Relaxed structures: amorphous W52B35Ni13

A learned potential made each cell by melting and quenching, and DFT then relaxed it at 0 K.

A cell of the glass, with its volume free (B34Ni13W51), relaxed in r2SCAN:
98
Lattice="10.508 0 0 0 10.508 0 0 0 10.508" pbc="T T T"
B 0.017 1.939 0.061
B 9.768 3.458 0.149
Ni 7.997 10.027 0.244
W 1.989 8.436 0.325
W 3.885 10.021 0.488
W 8.244 2.116 0.652
W 4.287 3.653 0.715
W 5.793 1.143 0.763
B 8.994 8.268 0.821
W 2.416 5.724 0.927
B 4.102 7.54 0.94
Ni 1.945 2.712 1.046
W 6.152 8.597 1.347
B 2.029 0.584 1.426
W 10.436 10.347 1.351
W 6.68 4.013 1.772
W 10.349 4.878 1.761
W 8.048 6.303 1.766
Ni 10.428 2.391 2.042
W 0.358 7.59 2.146
B 7.301 0.196 2.192
B 2.811 7.355 2.42
W 3.705 1.679 2.545
B 2.905 3.965 2.464
W 5.035 6.219 2.532
B 4.807 10.141 2.55
B 7.237 1.933 2.752
W 8.458 8.881 2.855
B 1.201 0.795 3.033
B 4.641 3.815 2.956
B 5.826 1.01 3.084
Ni 8.993 0.951 3.138
W 2.555 9.54 3.08
B 6.74 7.419 3.347
B 0.414 3.883 3.623
W 8.682 3.468 3.691
W 1.865 5.535 3.716
B 1.423 7.831 4.04
Ni 5.289 8.693 3.97
Ni 0.321 1.962 4.315
W 9.907 6.578 4.323
W 10.454 9.6 4.405
W 5.976 2.808 4.455
W 7.249 5.473 4.493
Ni 3.47 7.285 4.479
W 7.215 0.02 4.619
Ni 4.624 4.956 4.63
W 2.874 3.117 4.716
W 4.487 0.445 4.796
B 5.509 6.844 4.833
Ni 2.004 0.639 5.328
W 7.735 8.091 5.409
B 3.978 8.861 5.629
W 0.081 4.102 5.8
W 8.761 1.617 5.948
B 8.862 5.831 6.128
B 9.041 9.89 6.058
W 1.817 8.205 6.187
B 0.43 1.989 6.271
W 2.91 5.424 6.32
B 5.707 5.551 6.253
Ni 5.787 9.358 6.422
B 3.827 1.793 6.453
B 0.746 6.208 6.501
Ni 4.813 3.609 6.793
W 7.599 3.927 6.752
W 6.049 1.341 6.88
W 9.709 7.932 7.068
W 0.451 0.044 7.248
Ni 7.371 6.361 7.408
W 3.397 10.176 7.372
W 2.103 2.69 7.465
B 1.292 4.814 7.618
W 4.716 7.295 7.646
B 6.961 8.304 7.614
Ni 9.818 5.354 7.911
B 5.812 5.162 7.996
B 7.767 2.064 8.06
W 8.255 10.312 8.057
W 9.869 2.467 8.402
B 1.782 9.132 8.496
W 1.738 6.811 8.581
W 3.627 4.748 8.8
W 4.33 1.675 8.907
B 3.473 8.627 9.01
W 5.713 9.625 9.047
B 6.724 1.134 9.183
W 6.273 3.349 9.277
W 10.196 9.012 9.513
W 7.606 7.651 9.604
B 9.697 0.646 9.748
W 1.634 0.748 9.661
B 2.715 2.839 9.696
W 1.005 4.184 9.718
B 3.666 6.966 9.74
W 8.223 4.844 9.835
W 5.608 6.023 10.349
W 10.165 6.607 10.258

A cell of the glass, with its volume free (B36Ni13W53), relaxed in r2SCAN:
102
Lattice="10.6499 0 0 0 10.6499 0 0 0 10.6499" pbc="T T T"
B 10.442 4.103 0.035
B 8.041 1.003 0.143
B 6.072 4.519 0.147
W 1.889 10.085 0.203
W 1.325 2.322 0.25
W 7.654 9.446 0.326
W 3.946 1.85 0.721
Ni 9.202 2.53 0.988
W 1.566 5.145 1.08
W 6.468 6.482 1.082
W 3.473 7.816 1.052
B 10.465 6.844 1.351
W 10.302 9.09 1.536
B 8.877 0.475 1.595
W 4.292 4.776 1.644
B 3.635 10.075 1.631
B 1.417 7.518 1.846
W 6.621 1.042 1.901
B 2.443 0.751 2.047
W 9.401 5.003 1.962
W 6.822 3.707 2.149
B 0.27 3.307 2.216
W 5.822 8.951 2.23
W 0.307 1 2.438
B 4.646 6.991 2.533
B 4.908 2.579 2.666
W 8.382 7.611 2.731
B 7.575 5.593 2.899
W 2.47 3.027 2.963
B 0.926 4.748 3.099
W 1.846 9.292 3.249
W 4.247 0.548 3.386
W 8.892 2.258 3.472
W 2.783 6.166 3.552
W 0.198 6.845 3.623
W 8.417 10.316 3.58
B 2.117 0.901 3.866
B 6.237 10.423 3.892
Ni 4.703 4.002 4.011
W 5.887 6.248 4.008
B 10.317 9.129 4.057
W 4.247 8.575 4.393
Ni 7.872 4.403 4.538
W 6.371 2.061 4.564
W 0.071 3.724 4.746
B 1.696 2.291 4.917
B 9.08 7.892 4.901
W 6.919 8.492 5.044
W 0.339 0.455 5.167
B 3.923 6.093 5.437
Ni 2.88 3.828 5.551
Ni 9.59 5.923 5.643
B 7.344 6.175 5.737
Ni 5.438 10.558 5.699
W 3.305 1.09 5.878
B 4.56 2.827 5.885
Ni 1.326 5.678 6.053
W 0.326 8.126 6.078
W 5.678 4.638 6.18
W 8.929 2.095 6.273
W 9.021 9.832 6.35
B 7.275 0.51 6.361
Ni 2.837 7.716 6.365
B 4.122 9.305 6.683
W 5.425 7.147 6.894
W 1.267 2.339 7.141
B 10.51 4.166 7.053
W 8.153 4.522 7.183
W 6.167 2.166 7.328
Ni 3.426 5.46 7.283
W 8.277 7.524 7.253
W 1.79 10.091 7.348
B 10.385 0.69 7.585
W 6.249 9.705 7.901
B 1.407 8.014 8.038
B 4.069 10.465 8.001
W 3.829 3.226 8.225
W 10.37 6.198 8.154
B 2.19 6.525 8.315
B 7.87 2.829 8.529
W 8.285 0.585 8.635
Ni 6.005 4.755 8.737
B 4.938 1.111 8.838
B 8.057 5.994 8.752
W 3.602 8.371 8.798
W 10.024 2.72 8.943
B 8.127 8.951 8.886
W 10.34 9.24 8.932
W 1.522 4.521 8.963
B 0.848 0.794 9.071
Ni 2.893 1.02 9.052
Ni 6.568 7.353 9.202
W 3.96 5.941 9.805
W 6.398 2.327 10.105
W 8.238 4.459 10.196
W 1.207 7.341 10.194
B 4.681 3.733 10.264
W 8.973 7.187 10.371
W 4.876 10.186 10.389
B 3.022 3.827 10.53
B 5.335 8.023 10.511
Ni 10.059 0.5 10.565

A cell of the glass, with its volume free (B34Ni13W51), relaxed in r2SCAN:
98
Lattice="10.5207 0 0 0 10.5207 0 0 0 10.5207" pbc="T T T"
W 3.499 5.866 0.038
W 8.863 7.084 0.13
Ni 8.378 4.52 0.237
Ni 6.245 6.463 0.22
W 1.598 4.006 0.323
W 5.935 1.318 0.399
W 6.822 9.149 0.353
Ni 4.212 9.886 0.544
B 10.355 8.827 0.596
B 10.199 5.216 0.662
B 4.566 7.809 0.714
W 8.853 0.455 0.834
B 8.047 2.538 0.767
B 0.528 1.436 0.955
Ni 3.883 3.339 1.417
W 6.257 3.867 1.377
B 3.839 1.287 1.576
W 0.904 6.767 1.84
W 1.322 9.966 1.878
W 9.957 3.218 1.96
B 5.2 8.643 2.116
W 4.886 6.036 2.195
Ni 6.958 7.431 2.311
Ni 3.197 8.024 2.296
B 5.283 1.93 2.463
W 1.893 2.226 2.635
W 9.014 5.881 2.602
W 9.275 8.6 2.566
W 2.542 4.957 2.888
W 6.918 10.005 2.888
W 7.583 2.257 3.017
W 4.11 10.424 3.156
W 9.853 0.51 3.348
B 0.725 8.795 3.723
B 8.833 4.036 3.768
W 6.74 5.2 3.825
B 2.447 9.095 3.811
W 4.701 3.587 3.997
B 5.881 1.328 4.101
B 10.372 7.204 4.057
B 4.093 5.988 4.202
W 5.178 7.95 4.343
W 0.398 4.965 4.353
W 1.632 0.507 4.779
W 7.82 7.637 4.779
W 2.109 7.171 4.939
B 5.504 10.294 5.019
W 9.694 2.5 5.1
W 7.743 0.252 5.223
Ni 4.262 1.458 5.205
W 2.108 3.01 5.182
B 3.135 5.011 5.217
W 10.07 8.968 5.615
W 8.412 4.938 5.79
B 10.231 0.566 5.892
W 6.756 2.815 5.912
W 3.496 9.578 5.908
W 5.387 5.807 6.011
Ni 10.399 6.5 6.343
B 8.108 9.106 6.609
B 3.084 1.199 6.705
Ni 0.178 4.016 6.714
W 5.956 8.894 6.832
W 4.127 3.544 6.914
Ni 3.839 7.454 7.108
B 8.713 3.164 7.226
W 2.174 5.371 7.257
W 7.975 6.986 7.427
B 0.246 10.211 7.359
W 5.443 1.079 7.544
W 8.725 0.894 7.554
W 1.148 1.802 7.576
W 1.321 8.214 7.654
Ni 6.514 4.73 7.899
B 5.752 6.876 7.987
B 3.392 1.869 8.307
B 4.301 5.611 8.299
B 10.009 7.135 8.344
W 9.377 4.989 8.484
W 3.243 10.143 8.484
B 0.896 3.908 8.642
B 2.46 3.267 8.803
B 2.878 6.919 8.75
W 8.79 9.13 8.808
B 7.058 0.262 9.142
W 7.346 2.655 9.096
B 6.916 7.638 9.224
B 5.415 10.093 9.221
B 7.474 5.879 9.287
Ni 4.815 8.118 9.281
W 4.61 3.544 9.495
Ni 0.923 6.188 9.602
B 0.149 8.134 9.585
W 0.496 10.486 9.574
W 9.947 2.559 9.72
B 6.494 4.644 9.882
W 2.592 1.498 10.334
W 2.242 8.378 10.358

A cell of the glass, with its volume free (B36Ni13W53), relaxed in r2SCAN:
102
Lattice="10.6412 0 0 0 10.6412 0 0 0 10.6412" pbc="T T T"
W 8.205 3.552 0.078
W 8.463 0.5 0.161
W 0.792 3.57 0.16
W 3.116 5.516 0.153
B 0.599 1.139 0.435
B 6.564 2.064 0.527
W 4.303 8.022 0.661
B 4.911 10.182 0.677
B 1.772 8.473 0.867
W 2.675 10.562 0.942
W 6.794 6.022 1.241
B 9.204 9.471 1.542
W 3.289 3.261 1.607
Ni 9.568 5.139 1.648
Ni 9.776 2.102 1.697
B 2.131 7.009 1.672
W 6.846 9.742 1.832
B 7.551 1.581 1.929
B 1.216 2.075 1.914
Ni 1.324 5.261 2.121
W 5.152 1.201 2.203
W 10.632 7.731 2.223
B 4.525 9.726 2.335
W 6.378 3.539 2.372
B 8.775 0.423 2.495
B 0.21 3.616 2.563
W 0.36 10.55 2.603
W 3.815 5.99 2.754
Ni 8.286 7.072 2.78
B 9.052 3.477 2.958
B 8.082 4.936 3.052
W 2.709 8.78 3.104
W 5.68 7.887 3.165
W 2.729 1.269 3.4
Ni 8.726 9.272 3.505
B 4.452 4.193 3.593
W 2.181 3.834 4.076
B 0.438 8.887 4.097
W 7.321 0.955 4.161
W 10.43 1.988 4.338
W 10.273 5.01 4.303
W 1.585 6.768 4.316
W 6.231 5.494 4.423
B 8.372 5.918 4.474
B 3.961 7.372 4.522
B 7.538 7.477 4.644
B 6.986 9.331 4.639
W 4.73 10.182 4.579
W 5 2.555 4.797
W 7.975 3.517 4.971
Ni 9.611 7.52 4.982
W 1.741 10.457 5.29
B 1.712 2.107 5.457
B 3.355 1.366 5.55
W 9.62 10.109 5.628
W 3.953 5.412 5.709
B 0.671 8.428 5.763
W 5.718 7.819 5.945
Ni 1.592 5.052 6.105
B 6.526 1.804 6.155
B 8.008 8.399 6.157
W 2.94 8.287 6.27
W 8.646 1.69 6.743
W 10.396 3.714 6.735
W 8.335 5.828 6.667
Ni 2.96 3.046 6.816
W 6.717 10.239 6.754
Ni 0.546 1.354 6.939
B 6.011 5.882 6.87
W 6.092 3.768 7.109
B 2.535 6.451 7.274
W 0.208 6.839 7.292
W 4.526 0.916 7.376
W 0.641 9.551 7.7
B 2.851 10.061 7.672
Ni 4.635 8.99 7.995
Ni 7.185 7.931 8.067
B 8.288 3.586 8.214
W 4.506 6.521 8.344
B 1.252 2.845 8.389
W 8.763 10.047 8.417
B 4.765 2.811 8.509
W 1.728 5.051 8.63
B 9.046 6.771 8.745
W 6.91 1.762 8.872
Ni 9.759 4.816 8.932
B 10.07 8.14 8.97
W 7.139 5.575 9.103
W 2.036 0.842 9.169
W 9.978 1.978 9.248
W 2.367 8.217 9.198
Ni 3.026 3.19 9.476
W 6.298 9.774 9.656
B 3.951 9.974 9.664
B 6.221 7.523 10.028
W 4.578 1.408 10.221
W 5.384 3.948 10.313
B 5.242 6.16 10.356
B 8.877 5.784 10.54
W 0.434 6.598 10.487
W 0.155 9.606 10.496
W 8.417 8.035 10.557

A cell of the glass, with its volume free (B34Ni13W51), relaxed in r2SCAN:
98
Lattice="10.5172 0 0 0 10.5172 0 0 0 10.5172" pbc="T T T"
W 1.357 9.923 0.078
B 3.669 10.451 0.087
W 7.819 2.563 0.292
B 5.344 3.287 0.482
Ni 6.385 4.972 0.585
W 7.976 10.343 0.682
W 5.491 1.084 0.819
W 7.635 7.463 0.824
W 4.915 7.1 1.093
W 1.566 4.26 1.157
Ni 9.866 5.936 1.309
W 1.795 7.097 1.278
W 10.301 1.444 1.545
W 9.959 8.669 1.646
B 6.246 9.236 1.67
W 2.518 1.175 1.815
B 7.917 5.321 1.817
B 3.332 5.654 1.845
W 3.906 3.381 2.103
W 4.076 9.441 2.155
B 6.504 6.14 2.376
B 0.793 10.289 2.352
W 6.537 3.084 2.503
B 8.344 1.566 2.59
W 9.259 3.726 2.554
B 7.81 9.038 2.675
B 4.596 1.369 2.941
B 0.361 5.256 2.95
B 3.533 7.265 3
B 0.275 7.008 3.2
W 6.565 0.362 3.351
Ni 4.594 5.47 3.427
W 8.54 7.03 3.437
W 1.698 8.754 3.492
W 1.274 3.304 3.558
W 5.938 7.951 3.63
B 9.953 1.942 3.768
W 9.465 10.279 3.851
B 3.123 2.132 4.031
Ni 1.399 0.746 4.157
B 3.329 3.984 4.156
W 7.049 5.027 4.191
W 2.001 5.933 4.239
B 3.752 8.468 4.393
W 4.072 0.136 4.775
W 8.064 2.389 4.785
W 5.231 2.864 4.778
W 9.651 4.947 5.024
Ni 4.324 6.863 5.411
W 10.149 7.695 5.44
B 0.78 9.698 5.431
W 7.469 9.328 5.465
Ni 0.313 2.346 5.618
B 5.391 5.007 5.707
B 2.339 1.563 5.773
Ni 6.314 0.876 6.009
Ni 2.28 8.288 5.991
B 9.616 9.702 6.122
W 2.623 3.774 6.199
W 6.815 6.874 6.212
B 2.679 6.259 6.521
Ni 0.817 5.8 6.71
B 2.407 10.467 6.657
B 4.954 3.663 6.85
W 4.606 9.056 6.752
W 8.937 1.101 6.902
W 7.318 4.177 6.863
W 4.173 1.521 7.241
W 9.912 3.726 7.346
Ni 8.867 6.227 7.42
W 4.444 5.697 7.635
B 6.519 8.791 7.649
B 10.461 7.38 7.761
W 0.644 9.521 7.783
W 1.44 1.665 8.043
W 8.589 8.857 8.102
B 3.823 3.592 8.183
W 6.884 0.697 8.497
B 8.226 2.776 8.593
B 10.495 5.702 8.622
W 2.062 7.195 8.619
Ni 3.122 10.037 8.583
W 1.85 4.442 8.69
W 5.932 3.288 8.929
W 6.456 6.735 8.893
B 4.728 0.649 9.208
B 4.32 7.193 9.324
W 9.706 0.949 9.378
W 8.351 5.119 9.604
Ni 9.988 7.37 9.808
W 3.308 2.197 9.948
W 5.717 9.157 9.872
W 10.256 3.538 10.015
B 9.769 9.354 10.01
W 3.941 4.979 10.248
B 0.76 5.832 10.204
B 1.189 1.746 10.373
Ni 3.28 8.473 10.355

A cell of the glass, with its volume free (B36Ni13W53), relaxed in r2SCAN:
102
Lattice="10.6438 0 0 0 10.6438 0 0 0 10.6438" pbc="T T T"
B 8.493 8.296 0.119
W 6.183 8.561 0.338
W 10.373 10.364 0.312
B 3.789 7.682 0.936
B 4.804 2.777 0.96
Ni 1.042 2.269 1.123
B 7.302 4.992 1.143
W 1.73 8.555 1.239
W 5.568 0.5 1.279
W 3.107 4.147 1.514
B 9.738 1.597 1.728
W 5.412 6.345 1.693
W 2.885 0.59 1.785
W 9.405 4.035 1.783
B 5.44 4.157 1.817
W 8.182 9.999 1.825
W 8.291 6.948 1.941
W 7.186 2.582 2.043
W 0.268 6.301 1.976
B 10.102 8.537 2.12
W 4.567 8.994 2.447
B 2.381 2.501 2.726
B 6.638 8.176 2.738
W 0.454 10.555 2.836
W 2.854 6.72 2.926
B 4.467 4.956 3.247
W 4.726 2.551 3.32
B 4.383 0.31 3.483
W 6.788 4.912 3.511
B 10.641 4.656 3.628
W 8.785 1.231 3.688
W 0.368 2.485 3.706
Ni 6.406 0.276 3.754
W 8.668 8.957 4.063
B 1.013 5.961 4.244
B 7.283 7.166 4.163
W 0.601 8.14 4.19
Ni 8.865 3.728 4.287
W 2.451 4.127 4.273
Ni 2.562 1.284 4.368
W 5.098 7.234 4.435
W 2.833 9.367 4.363
W 9.248 6.202 4.597
B 5.142 9.471 4.676
W 6.856 2.601 5.355
W 0.347 0.109 5.505
B 3.669 2.73 5.48
W 4.686 4.702 5.509
W 4.743 0.773 5.699
W 2.596 6.568 5.846
W 8.135 0.138 5.908
Ni 6.939 5.77 5.941
Ni 9.773 2.269 5.978
W 0.373 4.478 5.987
B 0.32 6.779 6.055
B 2.57 0.011 6.248
B 8.593 4.242 6.156
W 6.826 8.408 6.344
W 9.618 8.52 6.548
B 4.844 6.648 6.614
W 1.804 2.304 6.76
W 4.266 8.833 6.761
W 1.566 8.762 7.109
B 8.279 2.064 7.23
W 8.962 6.118 7.401
W 4.65 2.995 7.483
B 1.488 0.296 7.661
B 5.34 5.279 7.667
W 6.503 0.747 7.762
W 7.098 3.868 7.89
B 8.247 9.675 7.904
W 9.912 0.658 8.086
Ni 3.291 5.139 8.124
W 3.711 0.518 8.21
W 9.863 3.563 8.25
W 0.86 6.135 8.242
B 2.974 7.254 8.233
B 6.912 6.072 8.322
B 1.473 3.956 8.456
Ni 5.244 7.188 8.538
B 5.898 9.224 8.591
Ni 7.585 7.95 8.817
B 8.109 2.067 9.011
W 10.04 8.507 9.128
B 1.216 9.797 9.132
B 1.596 7.995 9.414
B 0.835 2.55 9.496
W 3.608 8.946 9.724
W 5.917 2.1 9.843
W 3.099 3.016 9.783
B 5.433 10.479 9.754
W 7.839 10.488 9.924
Ni 1.892 0.743 10.027
W 5.286 4.704 10.028
W 9.151 6.07 10.188
Ni 7.862 3.75 10.318
B 3.962 0.826 10.37
Ni 9.647 2.116 10.424
Ni 0.645 4.438 10.44
B 0.552 6.9 10.412
B 4.759 6.896 10.372
W 2.68 6.144 10.502
